Relaxed structures: BaCrO4

In BaCrO4, one Cr atom in 10 was replaced by Mo or W. All runs used one cell of 60 atoms, in which the atoms and the lattice relaxed.

Mo substituting for Cr in BaCrO4 (I41/a), 1 in 10, relaxed in HSE06:
{"group": "I-4", "cell": {"a": 12.015, "c": 13.19}, "sites": [["Ba", "2a", 0, 0, 0], ["Ba", "2d", 0, 0.5, 0.75], ["Ba", "8g", 0.0993, 0.2987, 0.4994], ["Ba", "8g", 0.1034, 0.8053, 0.2479], ["Cr", "2b", 0, 0, 0.5], ["Cr", "8g", 0.0987, 0.301, 0.0019], ["Cr", "8g", 0.0994, 0.8003, 0.7511], ["Mo", "2c", 0, 0.5, 0.25], ["O", "8g", 0.0188, 0.7223, 0.6817], ["O", "8g", 0.0194, 0.2184, 0.0675], ["O", "8g", 0.0206, 0.3801, 0.9314], ["O", "8g", 0.0209, 0.8789, 0.8221], ["O", "8g", 0.0771, 0.9184, 0.4309], ["O", "8g", 0.0814, 0.5901, 0.1761], ["O", "8g", 0.1195, 0.6734, 0.4245], ["O", "8g", 0.1197, 0.177, 0.3183], ["O", "8g", 0.1789, 0.7202, 0.8192], ["O", "8g", 0.1817, 0.2256, 0.9326]]}

Mo substituting for Cr in BaCrO4 (I41/a), 1 in 10, relaxed in PBEsol:
{"group": "I-4", "cell": {"a": 11.901, "c": 13.061}, "sites": [["Ba", "2a", 0, 0, 0], ["Ba", "2d", 0, 0.5, 0.75], ["Ba", "8g", 0.0987, 0.2985, 0.4996], ["Ba", "8g", 0.1033, 0.8054, 0.2477], ["Cr", "2b", 0, 0, 0.5], ["Cr", "8g", 0.0985, 0.3012, 0.0023], ["Cr", "8g", 0.0998, 0.8003, 0.7512], ["Mo", "2c", 0, 0.5, 0.25], ["O", "8g", 0.0177, 0.2163, 0.0688], ["O", "8g", 0.0178, 0.7205, 0.6803], ["O", "8g", 0.0186, 0.3816, 0.9301], ["O", "8g", 0.0196, 0.8802, 0.8236], ["O", "8g", 0.0785, 0.9165, 0.4296], ["O", "8g", 0.0817, 0.5925, 0.1747], ["O", "8g", 0.1173, 0.6737, 0.4221], ["O", "8g", 0.1177, 0.1788, 0.3197], ["O", "8g", 0.1812, 0.7188, 0.8208], ["O", "8g", 0.1838, 0.2251, 0.9316]]}

Mo substituting for Cr in BaCrO4 (I41/a), 1 in 10, relaxed in r2SCAN:
{"group": "I-4", "cell": {"a": 11.986, "c": 13.179}, "sites": [["Ba", "2a", 0, 0, 0], ["Ba", "2d", 0, 0.5, 0.75], ["Ba", "8g", 0.0985, 0.2985, 0.4994], ["Ba", "8g", 0.1035, 0.8056, 0.2475], ["Cr", "2b", 0, 0, 0.5], ["Cr", "8g", 0.0985, 0.3012, 0.0024], ["Cr", "8g", 0.0998, 0.8003, 0.7514], ["Mo", "2c", 0, 0.5, 0.25], ["O", "8g", 0.0171, 0.218, 0.0678], ["O", "8g", 0.0173, 0.7229, 0.6809], ["O", "8g", 0.0208, 0.3822, 0.9309], ["O", "8g", 0.0215, 0.8806, 0.823], ["O", "8g", 0.0761, 0.9157, 0.4304], ["O", "8g", 0.0816, 0.5911, 0.1753], ["O", "8g", 0.1194, 0.674, 0.4223], ["O", "8g", 0.1198, 0.1796, 0.3185], ["O", "8g", 0.1788, 0.7179, 0.8202], ["O", "8g", 0.1822, 0.2248, 0.9324]]}

W substituting for Cr in BaCrO4 (I41/a), 1 in 10, relaxed in HSE06:
{"group": "I-4", "cell": {"a": 12.026, "c": 13.182}, "sites": [["Ba", "2a", 0, 0, 0], ["Ba", "2d", 0, 0.5, 0.75], ["Ba", "8g", 0.0991, 0.2984, 0.4993], ["Ba", "8g", 0.1041, 0.8058, 0.2475], ["Cr", "2b", 0, 0, 0.5], ["Cr", "8g", 0.0985, 0.3012, 0.0023], ["Cr", "8g", 0.0992, 0.8003, 0.7514], ["O", "8g", 0.0187, 0.7225, 0.6817], ["O", "8g", 0.0193, 0.2179, 0.0673], ["O", "8g", 0.0205, 0.3801, 0.9316], ["O", "8g", 0.0207, 0.8786, 0.8225], ["O", "8g", 0.0767, 0.9181, 0.4309], ["O", "8g", 0.0814, 0.5914, 0.1754], ["O", "8g", 0.1193, 0.6723, 0.4234], ["O", "8g", 0.1195, 0.1766, 0.318], ["O", "8g", 0.1788, 0.7202, 0.8193], ["O", "8g", 0.1821, 0.2266, 0.933], ["W", "2c", 0, 0.5, 0.25]]}

W substituting for Cr in BaCrO4 (I41/a), 1 in 10, relaxed in PBEsol:
{"group": "I-4", "cell": {"a": 11.911, "c": 13.052}, "sites": [["Ba", "2a", 0, 0, 0], ["Ba", "2d", 0, 0.5, 0.75], ["Ba", "8g", 0.0983, 0.2982, 0.4994], ["Ba", "8g", 0.104, 0.8059, 0.2472], ["Cr", "2b", 0, 0, 0.5], ["Cr", "8g", 0.0982, 0.3014, 0.0027], ["Cr", "8g", 0.0997, 0.8003, 0.7515], ["O", "8g", 0.0176, 0.2158, 0.0685], ["O", "8g", 0.0178, 0.7207, 0.6804], ["O", "8g", 0.0185, 0.3816, 0.9303], ["O", "8g", 0.0195, 0.8798, 0.8241], ["O", "8g", 0.0779, 0.916, 0.4297], ["O", "8g", 0.0814, 0.5938, 0.174], ["O", "8g", 0.117, 0.6724, 0.4207], ["O", "8g", 0.1175, 0.1785, 0.3193], ["O", "8g", 0.1811, 0.7187, 0.821], ["O", "8g", 0.1843, 0.2262, 0.9321], ["W", "2c", 0, 0.5, 0.25]]}

W substituting for Cr in BaCrO4 (I41/a), 1 in 10, relaxed in r2SCAN:
{"group": "I-4", "cell": {"a": 11.994, "c": 13.171}, "sites": [["Ba", "2a", 0, 0, 0], ["Ba", "2d", 0, 0.5, 0.75], ["Ba", "8g", 0.0981, 0.2983, 0.4992], ["Ba", "8g", 0.1042, 0.806, 0.2471], ["Cr", "2b", 0, 0, 0.5], ["Cr", "8g", 0.0983, 0.3014, 0.0028], ["Cr", "8g", 0.0998, 0.8003, 0.7517], ["O", "8g", 0.017, 0.2175, 0.0675], ["O", "8g", 0.0174, 0.7231, 0.681], ["O", "8g", 0.0208, 0.3823, 0.9311], ["O", "8g", 0.0214, 0.8803, 0.8235], ["O", "8g", 0.0756, 0.9152, 0.4304], ["O", "8g", 0.0812, 0.5923, 0.1747], ["O", "8g", 0.1192, 0.6728, 0.4211], ["O", "8g", 0.1196, 0.1795, 0.318], ["O", "8g", 0.1787, 0.7178, 0.8204], ["O", "8g", 0.1827, 0.2258, 0.9328], ["W", "2c", 0, 0.5, 0.25]]}
